Relaxed surfaces of RbY7Te20 (C2/c)

Miller indices refer to the conventional cell with roughly a = 4.3 Å, b = 27.6 Å, c = 30.4 Å, beta = 90.4°. A slab's termination, or an adsorbate's site, needn't be the most stable one. Unless it was free, the lattice is the bulk crystal's, which may come from another functional.

A (001) slab (2 Rb, 40 Te and 14 Y atoms), relaxed in r2SCAN+rVV10:
56
Lattice="4.2662 0 0 2.1331 13.6097 0 0 0 44.5303" pbc="T T F"
Te 1.969 2.908 7.838
Te 2.362 11.257 7.915
Te 4.301 7.976 8.008
Y 4.165 5.132 8.643
Te 4.342 11.666 9.897
Te 0.429 2.346 10.112
Y 2.136 8.999 10.086
Te 2.054 5.917 10.599
Te 2.33 11.537 12.14
Te 1.964 2.596 12.468
Te 4.187 8.161 12.482
Y 4.165 5.004 12.635
Rb 4.16 0.588 14.543
Y 1.99 9.038 14.642
Te 4.108 11.387 14.581
Te 2.009 5.821 14.75
Te 2.134 2.663 16.464
Te 4.086 8.111 16.88
Te 6.059 11.498 16.945
Y 4.131 4.941 16.988
Te 3.853 2.197 18.764
Te 1.935 5.782 19.09
Y 1.943 9.013 19.074
Te 4.14 11.569 19.127
Te 1.889 2.159 20.933
Y 4.024 4.695 21.176
Te 4.023 7.999 21.218
Te 1.82 11.501 21.305
Te 4.052 2.108 23.226
Te 1.849 5.61 23.312
Y 1.848 8.915 23.355
Te 3.984 11.451 23.597
Te 1.732 2.041 25.403
Te 3.937 7.828 25.441
Y 3.929 4.597 25.456
Te 2.019 11.412 25.766
Y 1.741 8.668 27.542
Te 4.08 2.112 27.586
Te 1.786 5.498 27.65
Te 3.738 10.947 28.066
Te 3.863 7.789 29.78
Te 1.764 2.223 29.95
Y 3.883 4.572 29.888
Rb 5.978 13.022 29.988
Y 1.707 8.605 31.895
Te 1.685 5.449 32.049
Te 3.908 11.013 32.062
Te 3.542 2.073 32.39
Te 3.819 7.693 33.931
Y 3.736 4.611 34.445
Te 5.444 11.264 34.418
Te 1.53 1.944 34.633
Y 1.707 8.477 35.888
Te 1.572 5.633 36.522
Te 3.51 2.353 36.615
Te 3.904 10.702 36.692

A (001) slab (4 Rb, 80 Te and 28 Y atoms), relaxed in r2SCAN+rVV10:
112
Lattice="4.2662 0 0 2.1331 13.6097 0 0 0 75.1161" pbc="T T F"
Te 1.958 2.864 7.889
Te 2.348 11.215 7.948
Te 4.288 7.937 8.052
Y 4.153 5.094 8.689
Te 4.326 11.629 9.933
Y 2.123 8.968 10.126
Te 0.413 2.314 10.163
Te 2.04 5.886 10.645
Te 2.318 11.509 12.173
Te 1.949 2.569 12.519
Te 4.174 8.13 12.529
Y 4.151 4.976 12.68
Rb 4.14 0.554 14.587
Te 4.099 11.355 14.623
Y 1.978 9.009 14.689
Te 1.996 5.782 14.8
Te 2.104 2.625 16.53
Te 4.075 8.079 16.93
Y 4.113 4.913 17.039
Te 6.043 11.464 16.987
Te 3.849 2.165 18.823
Te 1.923 5.753 19.14
Y 1.935 8.984 19.131
Te 4.132 11.534 19.172
Te 1.885 2.125 20.968
Y 4.017 4.674 21.224
Te 4.015 7.967 21.278
Te 1.818 11.461 21.351
Te 4.029 2.082 23.268
Te 1.843 5.581 23.364
Y 1.842 8.876 23.433
Te 3.973 11.401 23.639
Te 1.735 2.003 25.429
Y 3.928 4.58 25.499
Te 3.935 7.787 25.527
Te 2.028 11.336 25.809
Te 4.07 2.095 27.586
Te 1.78 5.461 27.709
Y 1.738 8.602 27.672
Te 3.749 10.889 28.092
Y 3.87 4.594 29.942
Te 3.865 7.727 29.938
Rb 5.994 12.995 29.926
Te 1.741 2.221 29.95
Te 3.968 10.897 31.779
Te 1.689 5.463 32.177
Y 1.72 8.599 32.191
Te 3.658 2.092 32.298
Te 5.705 11.349 34.05
Te 3.796 7.798 34.343
Y 3.808 4.59 34.392
Te 1.735 2.019 34.463
Te 3.767 11.425 36.202
Y 1.626 8.887 36.428
Te 1.626 5.606 36.525
Te 3.717 2.117 36.627
Te 5.895 11.493 38.489
Te 3.719 8.003 38.591
Y 3.719 4.723 38.688
Te 1.578 2.185 38.914
Y 1.537 9.02 40.725
Te 3.61 11.591 40.654
Te 1.549 5.812 40.773
Te 3.907 2.261 41.067
Te 5.954 11.517 42.818
Y 3.625 5.011 42.925
Te 3.656 8.146 42.939
Te 1.377 2.713 43.337
Rb 3.617 0.615 45.19
Te 1.48 5.883 45.178
Y 1.475 9.016 45.174
Te 3.604 11.388 45.166
Te 1.597 2.721 47.025
Y 3.607 5.008 47.445
Te 3.565 8.148 47.407
Te 5.542 11.515 47.53
Te 3.317 2.273 49.307
Te 1.41 5.823 49.589
Y 1.417 9.03 49.617
Te 3.61 11.606 49.687
Te 1.372 2.208 51.478
Y 3.503 4.734 51.684
Te 3.502 8.029 51.752
Te 5.582 11.527 51.848
Te 3.528 2.149 53.765
Te 1.33 5.643 53.838
Y 5.594 8.935 53.892
Te 3.46 11.485 54.148
Te 1.213 2.075 55.944
Y 3.41 4.626 55.985
Te 3.422 7.857 55.976
Te 5.762 11.444 56.293
Te 3.569 2.145 58.129
Y 5.498 8.697 58.077
Te 1.27 5.53 58.187
Te 3.241 10.985 58.586
Te 3.349 7.827 60.316
Y 3.367 4.601 60.427
Te 1.246 2.255 60.493
Rb 5.472 13.056 60.529
Y 5.46 8.633 62.436
Te 1.171 5.48 62.587
Te 3.396 11.04 62.597
Te 3.027 2.101 62.943
Te 3.305 7.723 64.471
Y 3.222 4.641 64.99
Te 4.932 11.296 64.953
Te 1.019 1.98 65.183
Y 5.458 8.515 66.427
Te 1.058 5.672 67.064
Te 2.997 2.395 67.168
Te 3.387 10.745 67.227

A (111) slab (6 Rb, 120 Te and 42 Y atoms), relaxed in r2SCAN+rVV10 with the first 77 atoms held:
168
Lattice="13.7758 0 0 0.7422 30.9502 0 0 0 30.4391" pbc="T T F"
Y 3.995 21.974 12.441
Y 7.902 1.983 12.479
Te 1.656 8.407 12.522
Te 4.763 6.472 12.617
Te 11.094 30.673 12.62
Te 1.195 12.819 12.922
Te 7.113 21.899 12.924
Te 1.524 28.648 12.921
Te 10.22 19.963 13.019
Y 7.881 6.397 13.1
Y 3.974 26.387 13.061
Te 4.756 10.865 13.218
Te 10.326 3.991 13.325
Te 1.098 17.255 13.425
Te 7.144 26.291 13.53
Te 10.389 8.684 13.642
Y 4.076 30.65 13.644
Y 7.92 10.809 13.73
Te 0.844 2.073 13.831
Te 4.603 15.089 13.768
Te 10.19 23.687 13.786
Rb 13.058 6.273 13.902
Te 7.32 30.508 14.132
Y 3.604 3.906 14.237
Te 1.312 21.708 14.159
Y 7.846 15.075 14.286
Te 10.715 28.075 14.339
Te 10.4 12.951 14.353
Te 4.508 19.414 14.358
Te 0.945 10.395 14.472
Te 6.693 3.878 14.754
Y 7.606 19.294 14.8
Te 1.095 26.171 14.825
Te 10.12 1.555 14.88
Y 3.609 8.432 14.906
Te 4.522 23.848 14.952
Te 10.27 17.331 15.234
Te 6.707 8.311 15.348
Y 3.369 12.65 15.42
Te 0.815 14.775 15.353
Te 1.243 30.601 15.366
Te 9.903 6.018 15.547
Y 7.611 23.82 15.468
Te 4.637 28.168 15.574
Rb 11.933 21.453 15.804
Te 1.025 4.039 15.919
Te 6.612 12.637 15.937
Te 10.371 25.653 15.875
Y 3.295 16.917 15.976
Te 0.826 19.042 16.064
Y 7.881 28.026 16.061
Te 4.071 1.434 16.175
Te 10.117 10.47 16.28
Te 0.889 23.735 16.38
Te 6.46 16.861 16.488
Y 7.241 1.339 16.645
Y 3.334 21.329 16.606
Te 0.995 7.763 16.687
Te 4.102 5.827 16.782
Te 10.02 14.906 16.783
Te 10.433 30.028 16.785
Te 0.534 12.175 17.087
Te 6.452 21.254 17.089
Te 0.864 28.003 17.086
Te 9.559 19.318 17.184
Y 3.313 25.742 17.226
Y 7.22 5.752 17.265
Te 4.095 10.22 17.383
Te 9.665 3.346 17.491
Te 0.438 16.61 17.59
Te 6.483 25.647 17.696
Te 9.729 8.039 17.807
Y 3.415 30.005 17.809
Y 7.259 10.164 17.895
Te 3.943 14.444 17.933
Te 0.184 1.428 17.996
Te 9.53 23.042 17.951
Te 9.614 11.653 7.146
Te 3.914 29.189 7.74
Te 8.088 20.348 7.976
Te 4.987 6.999 8.486
Te 10.208 9.245 8.549
Te 9.449 18.005 8.724
Te 5.344 11.339 8.939
Te 2.03 13.443 8.855
Te 10.687 4.785 9.038
Y 8.015 6.891 9.233
Te 10.317 13.47 9.249
Rb 13.641 7.63 9.302
Te 7.931 26.778 9.275
Y 4.986 26.956 9.298
Te 9.636 22.141 9.413
Te 1.729 2.624 9.494
Te 5.213 15.704 9.487
Y 4.147 0.094 9.779
Y 8.181 11.269 9.83
Te 4.856 20.038 9.866
Te 7.187 0.221 9.965
Y 8.055 15.567 10.249
Y 4.354 4.669 10.3
Te 1.62 11.132 10.275
Te 11.171 28.752 10.3
Te 10.608 2.454 10.619
Te 1.932 26.69 10.609
Te 7.308 4.432 10.664
Y 4.27 9.14 10.711
Te 5.125 24.303 10.72
Rb 12.556 18.231 10.768
Te 2.286 19.915 10.924
Te 1.548 15.49 10.983
Y 8.079 19.909 10.992
Te 1.266 0.172 11.143
Te 10.546 6.799 11.133
Y 4.119 13.268 11.146
Te 1.531 4.713 11.344
Y 8.175 24.541 11.292
Te 7.229 8.837 11.355
Te 5.328 28.747 11.617
Te 10.967 26.342 11.676
Y 4 17.444 11.786
Y 8.472 28.678 11.771
Te 7.161 13.209 11.913
Te 10.641 10.971 11.99
Te 4.728 2.091 12.083
Te 1.519 24.397 12.162
Te 7.078 17.445 12.407
Te 10.475 15.279 12.465
Te 6.593 29.939 18.081
Y 3.049 3.214 18.367
Te 3.886 18.835 18.436
Rb 12.614 5.707 18.603
Y 7.002 14.406 18.554
Te 0.623 20.968 18.624
Te 9.939 27.55 18.573
Te 9.625 12.232 18.826
Te 6.05 3.39 18.907
Y 3.173 7.727 18.884
Y 6.877 18.532 19.036
Te 3.916 23.322 19.032
Te 14.332 25.325 18.978
Te 9.218 1.094 19.175
Y 2.88 12.018 19.404
Y 6.87 23.053 19.387
Te 0.734 30.019 19.384
Te 9.184 5.499 19.521
Te 6.18 7.74 19.468
Te 9.495 16.596 19.483
Te 4.019 27.561 19.698
Y 2.848 16.351 19.91
Y 7.069 27.676 19.943
Te 9.568 24.976 20.015
Te 5.816 11.945 20.134
Te 0.549 14.051 20.124
Y 6.2 0.798 20.394
Te 3.237 0.971 20.37
Te 1.077 9.597 20.415
Rb 11.121 20.624 20.499
Y 3.214 20.897 20.515
Te 1.839 5.3 20.607
Te 14.308 22.988 20.64
Te 5.712 16.333 20.783
Te 9.012 14.231 20.853
Te 0.48 18.235 20.861
Te 6.323 20.735 21.21
Te 2.491 7.695 21.859
Te 8.053 29.545 21.962
Te 0.997 15.768 22.315
Te 1.489 19.88 22.806

A (110) slab (6 Rb, 120 Te and 42 Y atoms), relaxed in r2SCAN+rVV10 with the first 62 atoms held:
168
Lattice="13.7758 0 0 0.0816 30.5902 0 0 0 29.2161" pbc="T T F"
Te 10.19 24.739 12.214
Te 10.715 29.162 12.164
Te 10.777 12.057 12.27
Te 1.098 18.318 12.732
Te 1.161 1.213 12.838
Te 1.685 5.636 12.788
Te 1.195 13.855 12.838
Te 1.312 22.829 12.852
Te 1.095 27.341 12.905
Te 1.656 9.43 13.042
Te 4.522 25.057 13.347
Te 4.732 3.091 13.396
Te 4.763 7.525 13.399
Te 4.756 11.959 13.397
Te 4.603 16.218 13.367
Te 4.508 20.584 13.362
Te 4.637 29.422 13.375
Y 7.606 20.525 13.816
Y 7.902 3.06 13.874
Y 7.881 7.516 13.888
Y 7.92 11.973 13.911
Y 7.846 16.276 13.881
Y 7.611 25.1 13.862
Y 7.881 29.347 13.877
Te 10.371 26.971 14.015
Te 10.389 9.856 14.113
Te 10.4 14.18 14.237
Te 10.351 0.839 14.321
Te 10.326 5.164 14.439
Te 10.27 18.639 14.513
Rb 11.933 22.801 14.517
Rb 13.058 7.502 14.699
Te 0.945 11.664 14.703
Te 0.889 25.139 14.777
Te 0.864 29.464 14.895
Te 0.815 16.123 14.979
Te 0.826 20.448 15.103
Te 0.844 3.332 15.201
Y 3.334 0.956 15.339
Y 3.369 14.028 15.335
Y 3.295 18.33 15.305
Y 3.334 22.787 15.328
Y 3.313 27.244 15.342
Y 3.604 5.203 15.354
Y 3.609 9.779 15.4
Te 6.578 0.881 15.841
Te 6.612 14.085 15.849
Te 6.46 18.345 15.819
Te 6.452 22.779 15.817
Te 6.483 27.213 15.82
Te 6.693 5.246 15.869
Te 6.707 9.719 15.854
Te 9.559 20.874 16.175
Te 10.12 2.962 16.311
Te 9.903 7.474 16.364
Te 10.02 16.448 16.379
Te 9.53 24.667 16.428
Te 10.054 29.09 16.378
Te 10.117 11.985 16.484
Te 0.438 18.246 16.946
Te 1.025 5.564 17.002
Te 0.5 1.142 17.052
Te 9.589 11.805 7.254
Te 9.79 29.156 7.353
Te 10.207 24.904 7.579
Te 2.164 13.925 8.724
Te 1.983 23.121 8.71
Te 2.209 27.458 8.657
Te 2.175 9.57 8.758
Te 10.074 5.174 8.937
Te 5.006 3.081 9.041
Te 10.282 9.713 9.013
Te 10.302 13.938 8.976
Te 5.142 16.282 9.005
Te 10.798 27.189 9.038
Te 5.438 11.937 9.11
Te 4.963 20.481 9.058
Te 5.408 29.414 9.117
Te 10.343 1.056 9.195
Te 5.214 7.407 9.191
Te 10.086 18.163 9.251
Te 5.374 24.794 9.378
Y 7.876 3.092 9.742
Rb 12.332 22.596 9.668
Y 7.991 16.036 9.803
Y 7.831 20.2 9.806
Y 8.294 25.38 9.815
Rb 13.359 7.294 9.854
Y 8.104 7.572 9.948
Y 8.258 11.879 10.022
Y 8.296 29.455 9.964
Te 1.445 11.697 10.343
Te 1.307 25.298 10.271
Te 1.651 29.618 10.503
Te 1.486 16.023 10.573
Te 1.404 20.479 10.855
Te 10.678 3.369 11.016
Te 1.467 3.456 11.035
Y 4.206 9.887 11.007
Y 3.92 18.273 11.049
Y 4.112 0.902 11.081
Y 4.15 14.053 11.054
Y 3.9 22.599 11.061
Y 4.07 27.295 11.098
Y 4.32 5.235 11.15
Te 7.204 22.969 11.16
Te 10.459 16.45 11.675
Te 7.134 27.296 11.745
Te 7.185 0.99 11.785
Te 7.294 5.261 11.789
Te 7.206 9.712 11.843
Te 7.188 14.075 11.833
Te 6.941 18.296 11.767
Te 9.765 21.267 11.858
Te 10.5 7.712 12.08
Te 0.715 22.592 17.136
Te 1.45 9.036 17.358
Te 4.274 12.008 17.449
Te 4.027 16.228 17.383
Te 4.009 20.592 17.374
Te 3.921 25.042 17.427
Te 4.03 29.313 17.431
Te 4.081 3.007 17.471
Te 0.756 13.853 17.541
Y 7.145 3.008 18.118
Te 4.011 7.334 18.056
Y 6.895 25.068 18.066
Y 7.103 29.401 18.135
Y 7.315 7.704 18.155
Y 7.295 12.03 18.167
Y 7.065 16.25 18.162
Y 7.009 20.417 18.209
Te 9.748 26.847 18.181
Te 0.537 26.934 18.201
Te 9.811 9.824 18.361
Te 9.729 14.28 18.643
Te 9.564 0.685 18.714
Te 9.908 5.006 18.946
Te 9.77 18.606 18.873
Y 2.957 18.424 19.194
Y 2.919 0.848 19.253
Y 3.111 22.731 19.268
Y 2.921 4.923 19.401
Y 3.384 10.103 19.41
Y 3.224 14.267 19.413
Rb 11.632 23.009 19.362
Rb 12.659 7.707 19.548
Y 3.339 27.211 19.475
Te 5.841 5.509 19.838
Te 1.129 12.14 19.965
Te 6.001 22.896 20.025
Te 0.872 29.247 20.021
Te 5.807 0.889 20.099
Te 5.777 18.366 20.106
Te 0.417 3.114 20.178
Te 6.252 9.823 20.158
Te 6.073 14.022 20.211
Te 0.914 16.365 20.24
Te 0.934 20.59 20.203
Te 6.209 27.223 20.176
Te 1.141 25.129 20.279
Te 9.232 7.183 20.506
Te 9.051 16.378 20.492
Te 9.04 20.733 20.459
Te 9.007 2.845 20.559
Te 1.008 5.399 21.637
Te 1.425 1.147 21.863
Te 1.626 18.498 21.962

A (13-2) slab (6 Rb, 120 Te and 42 Y atoms), relaxed in r2SCAN+rVV10 with the first 72 atoms held:
168
Lattice="15.0391 0 0 -3.4064 31.432 0 0 0 29.0083" pbc="T T F"
Te 12.571 15.978 11.974
Y 0.927 11.903 12.263
Te 6.073 29.562 12.34
Te 2.535 5.017 12.353
Te 3.705 16.377 12.439
Te 11.614 22.882 12.356
Te 10.706 29.948 12.444
Y 5.441 9.626 12.579
Y -1.069 25.365 12.673
Te 8.705 5.044 12.808
Te 0.667 18.614 12.813
Te 13.338 5.429 12.912
Te 7.797 12.109 12.896
Te 1.836 29.974 12.899
Y 3.444 23.089 12.989
Te 2.351 0.873 13.334
Y 0.914 7.457 13.346
Te 11.617 18.661 13.303
Te 6.839 19.013 13.278
Te 12.935 11.767 13.379
Te 3.774 12.153 13.545
Te 10.907 25.576 13.565
Te 13.342 1.031 13.708
Y 5.443 5.305 13.669
Y -1.121 21.038 13.739
Te 8.523 0.725 13.93
Te 0.784 14.503 13.932
Te 1.787 25.674 13.98
Te 13.017 8.032 14.086
Te 11.798 14.282 14.18
Y 3.636 19.002 14.161
Y 0.638 3.32 14.304
Te 7.622 7.635 14.337
Rb 7.412 25.741 14.26
Te -1.179 28.06 14.352
Te 6.881 14.719 14.502
Te 10.714 21.162 14.506
Y 5.324 1.13 14.704
Te 3.735 7.821 14.657
Rb 10.183 10.14 14.748
Te 9.973 28.246 14.671
Y -1.08 16.879 14.847
Te 5.797 21.599 14.828
Te 4.578 27.849 14.922
Te 0.769 10.207 15.029
Te 12.478 3.724 15.079
Te 1.772 21.378 15.077
Te 7.659 3.418 15.3
Y 3.677 14.843 15.27
Y -2.887 30.576 15.339
Te 6.688 10.305 15.443
Te -1.218 23.728 15.464
Te 4.66 24.114 15.629
Te 3.611 3.576 15.674
Te 10.756 16.868 15.73
Te 5.978 17.22 15.706
Y 1.642 28.424 15.663
Y -0.888 12.793 16.019
Te 0.72 5.907 16.11
Te 9.798 23.772 16.112
Te 4.258 30.452 16.097
Te 1.889 17.267 16.195
Te 8.89 30.838 16.201
Y 3.626 10.516 16.335
Y 12.154 26.255 16.43
Te 6.89 5.933 16.565
Te -1.148 19.504 16.57
Te 11.522 6.319 16.668
Te 5.982 12.999 16.653
Y 1.629 23.978 16.746
Te 0.021 30.864 16.656
Te 5.024 19.903 17.035
Te 2.205 21.934 7.763
Te -0.275 15.038 8.377
Te 4.325 4.159 8.53
Te -1.507 21.838 8.568
Te -2.146 29.087 8.754
Te 2.699 17.764 8.946
Te 0.156 4.493 9.139
Y 0.732 24.143 9.319
Te -1.4 17.574 9.423
Y 4.634 22.142 9.408
Te 0.936 31.408 9.528
Te -0.185 10.881 9.642
Te -2.312 24.675 9.669
Te 0.296 0.158 9.828
Y 2.763 6.44 9.832
Rb 9.15 25.197 9.844
Y 0.762 19.996 9.959
Te 6.22 31.07 9.971
Te -0.173 7.13 10.069
Y 6.847 4.555 10.19
Te 2.797 13.487 10.202
Te -1.384 13.314 10.291
Te 3.558 24.706 10.311
Te 8.091 13.616 10.427
Y 2.644 2.333 10.541
Te 9.221 6.624 10.47
Te 0.704 27.036 10.52
Rb 11.849 9.223 10.632
Y 5.167 18.11 10.624
Te 12.643 20.207 10.676
Te 7.437 20.481 10.704
Te 11.855 27.363 10.746
Te 5.471 7.003 11.014
Y 0.986 15.924 11.022
Te 6.218 27.016 11.08
Y 6.901 0.321 11.157
Te 9.241 2.531 11.193
Te 14.378 2.787 11.301
Te 2.588 9.241 11.292
Te 6.662 23.097 11.402
Te 8.36 9.452 11.482
Te 7.645 16.262 11.461
Te 3.456 20.469 11.464
Y -0.928 29.714 11.503
Y 5.322 13.962 11.738
Te 0.566 22.735 11.864
Y 3.377 27.407 12.039
Te 5.339 2.726 12.052
Te 0.624 1.723 16.956
Y -0.821 8.474 16.969
Te 1.99 13.147 17.144
Y 12.273 21.92 17.271
Y 3.484 6.167 17.505
Te -0.9 15.412 17.544
Te 9.95 19.62 17.547
Te 9.235 26.429 17.526
Te 10.933 12.784 17.606
Te 6.623 1.662 17.707
Te -0.032 26.64 17.716
Te 11.76 1.919 17.815
Y 14.101 4.128 17.851
Te 11.378 8.865 17.928
Y 1.57 19.957 17.986
Te -2.914 28.878 17.994
Te 5.74 8.519 18.263
Te 10.159 15.4 18.304
Te 4.952 15.674 18.332
Y 12.429 17.772 18.384
Rb 5.746 26.659 18.377
Y 3.319 2.116 18.467
Te 1.852 8.845 18.489
Te 8.374 29.257 18.539
Te 9.505 22.266 18.581
Te -1.002 11.175 18.698
Te 3.94 22.567 18.717
Te -0.241 22.394 18.806
Y 10.748 31.326 18.818
Te 2.729 28.751 18.94
Te 11.375 4.811 19.037
Y 1.794 15.885 19.049
Te 5.667 4.291 19.18
Rb 8.445 10.684 19.164
Y -0.206 29.442 19.177
Te 4.869 11.206 19.34
Te 2.741 25 19.367
Te 1.62 4.474 19.48
Y 12.962 13.739 19.601
Te 3.956 18.307 19.586
Y 1.824 11.739 19.689
Te 2.4 31.389 19.87
Te -0.143 18.118 20.063
Te 4.702 6.794 20.254
Te 4.063 14.043 20.44
Te 1.638 0.29 20.479
Te 2.831 20.843 20.631
Te 0.351 13.948 21.246

A (13-4) slab (8 Rb, 160 Te and 56 Y atoms), relaxed in r2SCAN+rVV10 with the first 128 atoms held:
224
Lattice="15.0391 0 0 -7.0371 34.051 0 0 0 33.8417" pbc="T T F"
Te -4.325 22.713 12.744
Te 0.118 1.206 12.94
Y 2.453 3.569 13.017
Te -1.218 25.427 13.112
Te 10.338 0.956 13.223
Te 7.797 13.528 13.171
Te 1.772 23.05 13.253
Y 5.441 11.037 13.41
Y -2.885 28.105 13.496
Te -0.745 4.134 13.683
Te -2.104 13.301 13.718
Te 0.784 16.092 13.653
Te -5.241 25.613 13.735
Te 3.774 13.714 13.794
Y 7.14 1.521 13.889
Te -3.241 15.931 13.944
Te 9.475 3.885 13.966
Y -1.08 18.611 14.021
Te 2.535 6.491 14.206
Te 6.881 16.428 14.162
Te 5.427 4.122 14.296
Y 1.629 25.954 14.307
Te 9.092 28.508 14.32
Te -2.994 31.104 14.539
Te 8.705 6.617 14.644
Y 0.914 9.09 14.636
Te 13.338 7.016 14.661
Te -0.029 28.695 14.703
Te 5.978 19.133 14.784
Te 8.158 31.356 14.81
Y 3.677 16.719 14.883
Te 10.756 18.795 14.886
Y -4.703 33.776 14.947
Rb 5.597 28.822 14.962
Te -1.148 21.552 15.123
Te 2.763 31.024 15.142
Te -2.022 9.815 15.232
Te 1.889 19.287 15.251
Y 5.443 7.063 15.427
Rb 10.183 12.017 15.412
Te 5.024 22.043 15.488
Y -2.937 24.119 15.491
Te 7.622 9.483 15.564
Te 9.802 21.705 15.59
Te 14.112 0.17 15.73
Te 0.769 12.143 15.671
Y -0.173 31.748 15.738
Te 2.442 33.822 15.713
Te 3.735 9.734 15.835
Te 2.351 2.666 16.078
Te 6.688 12.331 16.054
Y -0.888 14.884 16.067
Te 5.243 0.296 16.168
Te 8.899 24.41 16.212
Te 13.342 2.903 16.408
Y 1.82 22.227 16.352
Te 3.982 24.908 16.43
Y 0.638 5.266 16.484
Te 5.982 15.225 16.639
Te -3.033 27.124 16.58
Te 8.523 2.653 16.691
Te -0.044 24.747 16.721
Te 2.844 27.537 16.656
Y 3.626 12.734 16.877
Y -4.7 29.802 16.964
Te -1.031 17.789 17.121
Te 12.478 5.831 17.151
Te 11.12 14.998 17.186
Te 7.983 27.31 17.203
Te 1.959 15.411 17.262
Y 5.324 3.218 17.357
Te 7.659 5.582 17.434
Te 9.983 17.628 17.412
Y -2.895 20.308 17.489
Te 5.066 18.125 17.63
Te 0.72 8.188 17.674
Te 3.611 5.819 17.764
Y -0.187 27.651 17.775
Te 7.276 30.205 17.788
Te -4.809 32.801 18.007
Te 6.89 8.314 18.112
Te 11.522 8.713 18.128
Y -0.902 10.787 18.104
Te -1.844 30.392 18.171
Te 4.163 20.83 18.252
Te 6.342 33.052 18.277
Y 0.519 1.422 18.415
Y 1.862 18.416 18.351
Te 8.941 20.492 18.354
Rb 3.782 30.519 18.429
Te -2.964 23.249 18.59
Te 0.948 32.721 18.61
Te 11.201 11.511 18.699
Te 0.074 20.984 18.719
Y 3.628 8.76 18.895
Rb 8.368 13.714 18.88
Te 5.807 11.18 19.032
Te 3.209 23.74 18.956
Y -4.752 25.816 18.959
Te -1.046 13.84 19.139
Te 7.987 23.402 19.058
Te 7.664 1.468 19.181
Te 12.297 1.867 19.197
Y -1.988 33.445 19.205
Te 1.919 11.431 19.303
Te 0.536 4.362 19.546
Te 4.873 14.027 19.521
Y -2.703 16.581 19.535
Te 3.428 1.993 19.635
Te 7.083 26.107 19.68
Y 0.005 23.924 19.82
Te 11.527 4.599 19.876
Te 2.167 26.604 19.898
Y -1.177 6.963 19.952
Te -4.849 28.821 20.047
Te 4.166 16.922 20.107
Te 1.029 29.234 20.124
Te 6.708 4.35 20.159
Te -1.859 26.444 20.188
Y 1.81 14.43 20.345
Y 8.524 31.499 20.432
Te 10.663 7.528 20.618
Te -2.846 19.485 20.589
Te 0.143 17.108 20.73
Te 6.168 29.007 20.671
Y 3.509 4.915 20.825
Te 5.844 7.278 20.902
Te 3.25 19.822 21.097
Te -0.423 15.413 8.159
Te -0.855 18.064 8.698
Te -3.575 31.201 9.086
Te 0.68 23.631 9.551
Te -0.3 11.682 10.133
Te 2.757 14.293 10.173
Te -3.344 23.742 10.207
Y -1.016 25.972 10.299
Te -1.449 14.182 10.534
Te -3.984 26.747 10.549
Te 8.036 14.622 10.633
Te 4.325 4.81 10.674
Y 1.005 16.796 10.748
Te -0.708 28.915 10.842
Rb 7.444 27.335 11.037
Y 3.25 24.16 11.093
Te -4.691 29.634 11.06
Te 0.138 5.275 11.159
Te 3.635 32.424 11.33
Y 2.804 7.323 11.422
Te -0.107 8.053 11.442
Te -2.309 17.176 11.426
Te 1.861 27.284 11.437
Rb 11.848 10.171 11.635
Y 5.245 15.098 11.629
Te 4.701 29.932 11.639
Te 3.889 17.723 11.732
Te 0.73 19.849 11.659
Y -2.855 32.19 11.797
Te 9.315 7.512 12.006
Te -3.279 20.075 11.996
Y -1.046 22.355 12.036
Y 6.904 5.58 12.173
Te 2.607 10.378 12.206
Te 5.551 22.473 12.246
Te -6.086 32.548 12.295
Y 1.746 30.239 12.385
Te 4.151 1.045 12.537
Te 5.507 8.129 12.462
Te 8.36 10.667 12.519
Y 1.006 13.134 12.469
Te -0.007 32.695 12.675
Te 4.409 26.237 12.789
Y 3.536 20.398 13.063
Te 9.37 16.566 20.551
Y 10.436 22.119 20.776
Te 1.768 7.583 21.052
Te -1.119 9.962 21.076
Te 0.461 0.46 21.43
Y 12.343 12.642 21.431
Y -2.086 29.402 21.382
Te 5.667 31.778 21.433
Te 8.382 20.007 21.45
Te 4.995 10.046 21.601
Te 9.75 10.478 21.646
Te -3.705 32.13 21.646
Y 13.942 3.094 21.674
Te 11.654 1.018 21.831
Y -0.044 20.145 21.818
Te 2.221 22.497 21.814
Te -4.965 24.798 22.108
Te 6.205 0.301 22.198
Te -1.797 22.677 22.181
Y 8.712 27.426 22.207
Rb 2.211 32.294 22.248
Y 3.271 1.094 22.403
Y 1.654 10.541 22.4
Te 9.51 13.138 22.389
Te 1.242 25.351 22.412
Te -2.884 15.573 22.578
Rb 6.591 15.618 22.632
Te 5.835 3.072 22.661
Te 3.94 12.963 22.688
Y 10.733 18.209 22.675
Te 0.016 13.272 22.811
Te 13.742 5.846 22.953
Y -2.092 25.728 23.089
Te 5.865 27.645 23.09
Y 12.382 8.481 23.227
Te 1.788 3.676 23.293
Te 2.976 15.849 23.275
Te 0.377 28.345 23.327
Te 4.752 6.164 23.388
Y -0.086 16.346 23.495
Te 2.288 18.767 23.603
Te -3.833 28.231 23.674
Te -0.749 30.841 23.712
Y 1.509 6.789 23.838
Te 9.898 6.781 23.793
Te -1.687 18.837 24.236
Te 9.596 9.447 24.308
Te 3.831 8.979 24.408
Te -0.114 9.173 24.733
Te 2.889 11.662 24.968
Te -0.209 24.44 25.106
Te -0.637 27.089 25.685
